Relaxed structures: Fm-3m CaSe(100) on Immm Li2PdO2(001)

5 cells of CaSe(100) on 8 of Li2PdO2(001), with [001] along [100]; the film is strained by +0.9% and +0.9% in the plane and −0.1% along its normal. The learned potential PET-MAD placed the film on the substrate, for up to three pairs of terminations. DFT then relaxed up to 6 Å on each side of the interface, with the rest of the substrate held and the rest of the film rigid, and the same atoms of each slab alone.

The interface (35 Ca, 80 Li, 80 O, 40 Pd and 35 Se atoms), relaxed in r2SCAN+rVV10:
270
Lattice="-5.9769 0 0 -2.9884 -14.9283 0 0 0 56" pbc="T T F"
Li -7.477 -13.068 7.16
Li -4.489 -13.068 7.16
Li -7.477 -9.336 7.16
Li -4.489 -9.336 7.16
Li -4.489 -5.604 7.16
Li -1.5 -5.604 7.16
Li -4.489 -1.872 7.16
Li -1.5 -1.872 7.16
O -7.473 -11.204 7.291
O -4.485 -11.204 7.291
O -4.485 -7.471 7.291
O -1.496 -7.471 7.291
O -4.485 -3.739 7.291
O -1.496 -3.739 7.291
O -4.485 -0.007 7.291
O -1.496 -0.007 7.291
Pd -5.977 -11.201 8.645
Pd -2.989 -11.201 8.645
Pd -5.977 -7.469 8.645
Pd -2.989 -7.469 8.645
Pd -5.977 -3.736 8.645
Pd -2.989 -3.736 8.645
Pd -2.989 -0.004 8.645
Pd -0.001 -0.004 8.645
O -7.472 -11.2 10.046
O -4.484 -11.2 10.046
O -4.484 -7.467 10.046
O -1.495 -7.467 10.046
O -4.484 -3.735 10.046
O -1.495 -3.735 10.046
O -4.484 -0.003 10.046
O -1.495 -0.003 10.046
Li -7.472 -13.066 10.513
Li -4.484 -13.066 10.513
Li -7.472 -9.334 10.513
Li -4.484 -9.334 10.513
Li -4.484 -5.602 10.513
Li -1.495 -5.602 10.513
Li -4.484 -1.87 10.513
Li -1.495 -1.87 10.513
Li -5.975 -11.199 11.396
Li -2.986 -11.199 11.396
Li -5.975 -7.467 11.396
Li -2.986 -7.467 11.396
Li -5.975 -3.735 11.396
Li -2.986 -3.735 11.396
Li -5.975 -0.003 11.396
Li -2.986 -0.003 11.396
O -5.977 -13.066 11.851
O -2.988 -13.066 11.851
O -5.977 -9.333 11.851
O -2.988 -9.333 11.851
O -5.977 -5.601 11.851
O -2.988 -5.601 11.851
O -5.977 -1.869 11.851
O -2.988 -1.869 11.851
Pd -7.471 -13.062 13.232
Pd -4.483 -13.062 13.232
Pd -7.471 -9.33 13.232
Pd -4.483 -9.33 13.232
Pd -4.483 -5.598 13.232
Pd -1.494 -5.598 13.232
Pd -4.483 -1.866 13.232
Pd -1.494 -1.866 13.232
O -5.977 -13.062 14.619
O -2.988 -13.062 14.619
O -5.977 -9.33 14.619
O -2.988 -9.33 14.619
O -5.977 -5.598 14.619
O -2.988 -5.598 14.619
O -5.977 -1.866 14.619
O -2.988 -1.866 14.619
Li -5.977 -11.196 15.066
Li -2.988 -11.196 15.066
Li -5.977 -7.464 15.066
Li -2.988 -7.464 15.066
Li -5.977 -3.732 15.066
Li -2.988 -3.732 15.066
Li -2.988 0 15.066
Li 0 0 15.066
Li -7.471 -13.062 15.979
Li -4.483 -13.062 15.979
Li -7.471 -9.33 15.979
Li -4.483 -9.33 15.979
Li -4.483 -5.598 15.979
Li -1.494 -5.598 15.979
Li -4.483 -1.866 15.979
Li -1.494 -1.866 15.979
O -7.471 -11.196 16.425
O -4.483 -11.196 16.425
O -4.483 -7.464 16.425
O -1.494 -7.464 16.425
O -4.483 -3.732 16.425
O -1.494 -3.732 16.425
O -4.483 0 16.425
O -1.494 0 16.425
Pd -5.977 -11.196 17.812
Pd -2.988 -11.196 17.812
Pd -5.977 -7.464 17.812
Pd -2.988 -7.464 17.812
Pd -5.977 -3.732 17.812
Pd -2.988 -3.732 17.812
Pd -2.988 0 17.812
Pd 0 0 17.812
O -7.471 -11.196 19.199
O -4.483 -11.196 19.199
O -4.483 -7.464 19.199
O -1.494 -7.464 19.199
O -4.483 -3.732 19.199
O -1.494 -3.732 19.199
O -4.483 0 19.199
O -1.494 0 19.199
Li -7.471 -13.062 19.645
Li -4.483 -13.062 19.645
Li -7.471 -9.33 19.645
Li -4.483 -9.33 19.645
Li -4.483 -5.598 19.645
Li -1.494 -5.598 19.645
Li -4.483 -1.866 19.645
Li -1.494 -1.866 19.645
Li -5.977 -11.196 20.558
Li -2.988 -11.196 20.558
Li -5.977 -7.464 20.558
Li -2.988 -7.464 20.558
Li -5.977 -3.732 20.558
Li -2.988 -3.732 20.558
Li -2.988 0 20.558
Li 0 0 20.558
O -5.977 -13.062 21.005
O -2.988 -13.062 21.005
O -5.977 -9.33 21.005
O -2.988 -9.33 21.005
O -5.977 -5.598 21.005
O -2.988 -5.598 21.005
O -5.977 -1.866 21.005
O -2.988 -1.866 21.005
Pd -7.471 -13.062 22.392
Pd -4.483 -13.062 22.392
Pd -7.471 -9.33 22.392
Pd -4.483 -9.33 22.392
Pd -4.483 -5.598 22.392
Pd -1.494 -5.598 22.392
Pd -4.483 -1.866 22.392
Pd -1.494 -1.866 22.392
O -5.973 -13.054 23.777
O -2.993 -13.054 23.777
O -5.977 -9.329 23.778
O -2.988 -9.329 23.778
O -5.981 -5.604 23.777
O -2.984 -5.604 23.777
O -5.973 -1.865 23.775
O -2.992 -1.865 23.775
Li -8.963 -14.922 24.229
Li -5.979 -14.922 24.229
Li -5.974 -3.736 24.23
Li -2.991 -3.736 24.23
Li -5.961 -11.188 24.253
Li -3.004 -11.188 24.253
Li -5.992 -7.47 24.253
Li -2.973 -7.47 24.253
Li -7.471 -13.053 25.078
Li -7.471 -9.349 25.132
Li -4.482 -9.307 25.131
Li -4.482 -5.604 25.079
Li -4.483 -1.864 25.136
Li -1.494 -1.864 25.067
Li -4.482 -13.048 25.15
Li -1.494 -5.609 25.15
O -7.471 -14.901 25.576
O -7.47 -11.22 25.608
O -4.483 -11.156 25.595
O -7.471 -7.5 25.594
O -4.481 -7.437 25.607
O -4.482 -3.756 25.577
O -1.493 -3.708 25.58
O -1.493 -0.021 25.579
Pd -8.962 -14.926 26.977
Pd -5.979 -14.927 26.977
Pd -5.963 -11.172 27.01
Pd -3.001 -11.172 27.008
Pd -5.989 -7.478 27.007
Pd -2.974 -7.478 27.009
Pd -5.974 -3.724 26.978
Pd -2.99 -3.724 26.977
Li -7.473 -13.057 28.091
Li -4.484 -5.59 28.097
Li -1.497 -1.859 28.082
O -7.472 -11.263 28.299
O -4.483 -7.384 28.297
O -1.494 -3.674 28.31
O -1.494 -0.043 28.312
O -7.47 -14.875 28.371
O -4.481 -3.771 28.375
O -4.48 -11.109 28.461
O -7.468 -7.534 28.462
Li -4.478 -13.098 28.744
Li -7.474 -9.478 28.69
Li -4.486 -9.167 28.683
Li -1.489 -5.545 28.743
Li -4.477 -1.857 28.764
Ca -7.446 -13.835 31.207
Se -4.455 -13.78 31.245
Ca -4.456 -10.859 31.188
Se -7.443 -10.745 31.228
Se -4.455 -7.875 31.226
Ca -7.445 -7.763 31.185
Ca -4.457 -4.782 31.201
Se -1.467 -4.841 31.243
Se -4.455 -1.845 31.278
Ca -1.468 -1.844 31.319
Se -7.443 -13.79 34.142
Ca -7.443 -10.778 34.148
Ca -4.455 -7.838 34.147
Se -4.455 -4.827 34.141
Ca -4.455 -13.757 34.177
Se -4.455 -10.812 34.165
Se -7.443 -7.807 34.165
Ca -1.466 -4.861 34.175
Ca -4.455 -1.846 34.197
Se -1.467 -1.845 34.174
Ca -7.443 -13.787 37.107
Se -4.454 -13.787 37.107
Se -7.443 -10.801 37.107
Ca -4.454 -10.801 37.107
Ca -7.443 -7.816 37.107
Se -4.454 -7.816 37.107
Ca -4.454 -4.83 37.107
Se -1.466 -4.83 37.107
Se -4.454 -1.844 37.107
Ca -1.466 -1.844 37.107
Se -7.443 -13.787 40.065
Ca -4.454 -13.787 40.065
Ca -7.443 -10.801 40.065
Se -4.454 -10.801 40.065
Se -7.443 -7.816 40.065
Ca -4.454 -7.816 40.065
Se -4.454 -4.83 40.065
Ca -1.466 -4.83 40.065
Ca -4.454 -1.844 40.065
Se -1.466 -1.844 40.065
Ca -7.443 -13.787 43.022
Se -4.454 -13.787 43.022
Se -7.443 -10.801 43.022
Ca -4.454 -10.801 43.022
Ca -7.443 -7.816 43.022
Se -4.454 -7.816 43.022
Ca -4.454 -4.83 43.022
Se -1.466 -4.83 43.022
Se -4.454 -1.844 43.022
Ca -1.466 -1.844 43.022
Se -7.442 -13.785 45.951
Ca -4.451 -13.785 45.993
Ca -7.439 -10.799 45.993
Se -4.454 -10.8 45.951
Se -7.442 -7.814 45.951
Ca -4.451 -7.814 45.993
Se -4.454 -4.828 45.951
Ca -1.462 -4.828 45.993
Ca -4.451 -1.842 45.993
Se -1.466 -1.843 45.951
Ca -7.44 -13.785 48.837
Ca -4.451 -10.799 48.837
Ca -7.44 -7.813 48.837
Ca -4.451 -4.828 48.837
Ca -1.463 -1.842 48.837
Se -4.452 -13.784 48.948
Se -7.44 -10.798 48.948
Se -4.452 -7.813 48.948
Se -1.464 -4.827 48.948
Se -4.452 -1.841 48.948

The strained slab of Fm-3m CaSe(100) alone (35 Ca and 35 Se atoms), relaxed in r2SCAN+rVV10:
70
Lattice="-5.9769 0 0 -2.9884 -14.9283 0 0 0 32" pbc="T T F"
Se -4.447 -13.779 7.117
Se -7.436 -10.794 7.116
Se -4.448 -7.807 7.117
Se -1.46 -4.822 7.116
Se -4.447 -1.837 7.116
Ca -7.435 -13.781 7.23
Ca -4.447 -10.794 7.23
Ca -7.436 -7.809 7.23
Ca -4.451 -4.823 7.23
Ca -1.458 -1.837 7.229
Se -7.437 -13.781 10.114
Ca -4.447 -13.782 10.072
Ca -7.435 -10.793 10.072
Se -4.449 -10.794 10.114
Se -7.437 -7.808 10.112
Ca -4.447 -7.809 10.071
Se -4.447 -4.823 10.112
Ca -1.458 -4.824 10.072
Ca -4.447 -1.839 10.073
Se -1.46 -1.837 10.114
Ca -7.437 -13.781 13.043
Se -4.449 -13.781 13.043
Se -7.437 -10.796 13.043
Ca -4.449 -10.796 13.043
Ca -7.437 -7.81 13.043
Se -4.449 -7.81 13.043
Ca -4.449 -4.824 13.043
Se -1.46 -4.824 13.043
Se -4.449 -1.839 13.043
Ca -1.46 -1.839 13.043
Se -7.437 -13.781 16
Ca -4.449 -13.781 16
Ca -7.437 -10.796 16
Se -4.449 -10.796 16
Se -7.437 -7.81 16
Ca -4.449 -7.81 16
Se -4.449 -4.824 16
Ca -1.46 -4.824 16
Ca -4.449 -1.839 16
Se -1.46 -1.839 16
Ca -7.437 -13.781 18.958
Se -4.449 -13.781 18.958
Se -7.437 -10.796 18.958
Ca -4.449 -10.796 18.958
Ca -7.437 -7.81 18.958
Se -4.449 -7.81 18.958
Ca -4.449 -4.824 18.958
Se -1.46 -4.824 18.958
Se -4.449 -1.839 18.958
Ca -1.46 -1.839 18.958
Se -7.437 -13.78 21.887
Ca -4.445 -13.779 21.929
Ca -7.434 -10.794 21.929
Se -4.449 -10.794 21.887
Se -7.437 -7.808 21.887
Ca -4.445 -7.808 21.929
Se -4.449 -4.823 21.887
Ca -1.457 -4.822 21.929
Ca -4.445 -1.837 21.929
Se -1.46 -1.837 21.887
Ca -7.434 -13.779 24.772
Ca -4.446 -10.794 24.772
Ca -7.434 -7.808 24.772
Ca -4.446 -4.822 24.772
Ca -1.457 -1.837 24.772
Se -4.446 -13.778 24.884
Se -7.435 -10.793 24.884
Se -4.446 -7.807 24.884
Se -1.458 -4.821 24.884
Se -4.446 -1.836 24.884
